Relaxed structures: P6/mmm TiB2(10-11) on Pnma NiSi(001)

4 cells of TiB2(10-11) on 3 of NiSi(001), with [1-210] along [1-10]; the film is strained by +4.7% and −3.1% in the plane and +0.1% along its normal. The learned potential PET-MAD placed the film on the substrate, for up to three pairs of terminations. DFT then relaxed up to 6 Å on each side of the interface, with the rest of the substrate held and the rest of the film rigid, and the same atoms of each slab alone.

The interface (48 B, 30 Ni, 30 Si and 24 Ti atoms), relaxed in r2SCAN+rVV10:
132
Lattice="3.3285 5.109 0 -6.657 5.109 0 0 0 38.4" pbc="T T F"
Si -0.831 0.936 6.899
Si -4.159 6.045 6.899
Si -0.831 6.045 6.899
Ni -2.497 2.421 7.315
Ni 0.832 2.421 7.315
Ni -2.497 7.53 7.315
Ni -5.824 5.022 7.978
Ni -2.496 5.022 7.978
Ni 0.833 5.022 7.978
Si -4.161 3.463 8.453
Si -0.832 3.463 8.453
Si -4.161 8.572 8.453
Si 0.832 1.612 9.47
Si -2.496 6.721 9.47
Si 0.832 6.721 9.47
Ni -4.161 5.133 10.025
Ni -0.832 5.133 10.025
Ni 2.496 5.133 10.025
Ni -0.832 2.599 10.686
Ni -4.161 7.708 10.686
Ni -0.832 7.708 10.686
Si -2.496 4.193 11.282
Si 0.833 4.193 11.282
Si -2.496 9.302 11.282
Si -0.832 0.914 12.197
Si -4.161 6.023 12.197
Si -0.832 6.023 12.197
Ni -2.496 2.513 12.786
Ni 0.832 2.513 12.786
Ni -2.496 7.622 12.786
Ni -5.825 5.068 13.468
Ni -2.496 5.068 13.468
Ni 0.832 5.068 13.468
Si -4.161 3.469 14.057
Si -0.832 3.469 14.057
Si -4.161 8.578 14.057
Si 0.803 1.633 14.959
Si 0.903 6.734 14.994
Si -2.529 6.752 14.99
Ni -4.239 5.134 15.56
Ni 2.542 5.119 15.633
Ni -0.827 5.157 15.591
Ni -0.795 7.686 16.142
Ni -0.749 2.603 16.3
Ni -4.236 7.675 16.261
Si -2.523 4.189 16.742
Si 0.84 4.259 16.941
Si -2.507 9.055 16.949
Si -4.225 5.87 17.713
Si -1.167 6.15 17.769
Si -0.771 0.914 17.877
Ni -2.516 2.609 18.239
Ni 0.937 2.389 18.337
Ni -3.085 7.487 18.822
Ni 0.613 5.471 18.983
Ni -5.642 4.829 19.057
Si -0.794 3.659 19.182
Ni -2.775 4.966 19.288
Si 2.089 3.944 19.462
Si -1.016 7.963 19.462
B -2.52 6.753 20.806
B -0.018 2.852 20.904
B -4.254 4.292 20.89
B 1.615 5.426 20.883
Ti -4.794 6.614 21.135
Ti -2.278 2.726 21.167
Ti -0.623 5.291 21.269
Ti -3.096 9.111 21.364
B -0.422 1.279 21.507
B -2.897 5.155 21.473
B -1.229 7.68 21.524
B 1.254 3.821 21.57
B -2.024 4.441 22.865
B -6.187 5.738 22.894
B -0.348 6.997 22.88
B -4.522 8.266 22.917
Ti -0.148 2.993 23.247
Ti -4.289 4.294 23.218
Ti 1.532 5.545 23.226
Ti -2.625 6.825 23.213
B -2.407 2.84 23.549
B -0.745 5.392 23.562
B -4.902 6.665 23.553
B -3.242 9.23 23.599
B -1.53 2.165 24.922
B 0.132 4.72 24.928
B -4.025 5.997 24.923
B -2.358 8.55 24.932
Ti -2.14 4.552 25.249
Ti 0.359 0.725 25.267
Ti 2.024 3.271 25.269
Ti -0.473 7.107 25.25
B -0.252 3.116 25.597
B -4.412 4.393 25.597
B 1.413 5.671 25.597
B -2.748 6.948 25.597
B 0.63 2.433 26.95
B -3.531 3.71 26.95
B 2.294 4.987 26.95
B -1.867 6.264 26.95
Ti -1.643 2.266 27.29
Ti 0.021 4.82 27.29
Ti -4.139 6.097 27.29
Ti -2.475 8.652 27.29
B 0.247 0.821 27.614
B 1.911 3.376 27.614
B -2.25 4.653 27.614
B -0.586 7.207 27.614
B -1.374 3.978 28.984
B -5.535 5.255 28.984
B 0.29 6.532 28.984
B -3.871 7.809 28.984
Ti 0.513 2.532 29.289
Ti -3.647 3.809 29.289
Ti 2.178 5.087 29.289
Ti -1.983 6.364 29.289
B -1.756 2.366 29.656
B -0.092 4.921 29.656
B -4.252 6.198 29.656
B -2.588 8.752 29.656
B -0.884 1.687 31.122
B 0.781 4.242 31.122
B -3.38 5.519 31.122
B -1.716 8.074 31.122
Ti -1.518 4.103 31.29
Ti -5.679 5.38 31.29
Ti 0.146 6.657 31.29
Ti -4.015 7.935 31.29
B 0.452 2.602 31.59
B -3.708 3.88 31.59
B 2.116 5.157 31.59
B -2.044 6.434 31.59

The strained slab of P6/mmm TiB2(10-11) alone (48 B and 24 Ti atoms), relaxed in r2SCAN+rVV10:
72
Lattice="3.3285 5.109 0 -6.657 5.109 0 0 0 24" pbc="T T F"
B -0.055 2.929 6.681
B -4.216 4.206 6.681
B 1.609 5.484 6.681
B -2.552 6.761 6.681
Ti -2.226 2.677 6.955
Ti -0.562 5.231 6.955
Ti -4.723 6.509 6.955
Ti -3.058 9.063 6.955
B -0.378 1.283 7.16
B 1.287 3.837 7.16
B -2.874 5.114 7.16
B -1.21 7.669 7.16
B -1.982 4.414 8.585
B -6.143 5.691 8.585
B -0.318 6.968 8.585
B -4.479 8.246 8.585
Ti -0.085 2.979 8.983
Ti -4.246 4.256 8.983
Ti 1.579 5.534 8.983
Ti -2.582 6.811 8.983
B -2.364 2.805 9.275
B -0.7 5.36 9.275
B -4.86 6.637 9.275
B -3.196 9.192 9.275
B -1.489 2.138 10.653
B 0.176 4.692 10.653
B -3.985 5.969 10.653
B -2.321 8.524 10.653
Ti 0.404 0.69 10.982
Ti 2.068 3.244 10.982
Ti -2.092 4.522 10.982
Ti -0.428 7.076 10.982
B -0.209 3.086 11.323
B -4.37 4.364 11.323
B 1.455 5.641 11.323
B -2.706 6.918 11.323
B 0.672 2.403 12.676
B -3.488 3.68 12.676
B 2.337 4.957 12.676
B -1.824 6.235 12.676
Ti -1.601 2.236 13.017
Ti 0.064 4.79 13.017
Ti -4.097 6.068 13.017
Ti -2.433 8.622 13.017
B 0.289 0.791 13.34
B 1.953 3.346 13.34
B -2.207 4.623 13.34
B -0.543 7.178 13.34
B -1.332 3.948 14.71
B -5.493 5.225 14.71
B 0.332 6.502 14.71
B -3.828 7.78 14.71
Ti 0.556 2.502 15.015
Ti -3.605 3.78 15.015
Ti 2.22 5.057 15.015
Ti -1.941 6.334 15.015
B -1.714 2.336 15.382
B -0.049 4.891 15.382
B -4.21 6.168 15.382
B -2.546 8.723 15.382
B -0.841 1.658 16.848
B 0.823 4.212 16.848
B -3.338 5.489 16.848
B -1.673 8.044 16.848
Ti -1.476 4.073 17.016
Ti -5.637 5.351 17.016
Ti 0.188 6.628 17.016
Ti -3.972 7.905 17.016
B 0.495 2.572 17.317
B -3.666 3.85 17.317
B 2.159 5.127 17.317
B -2.002 6.404 17.317
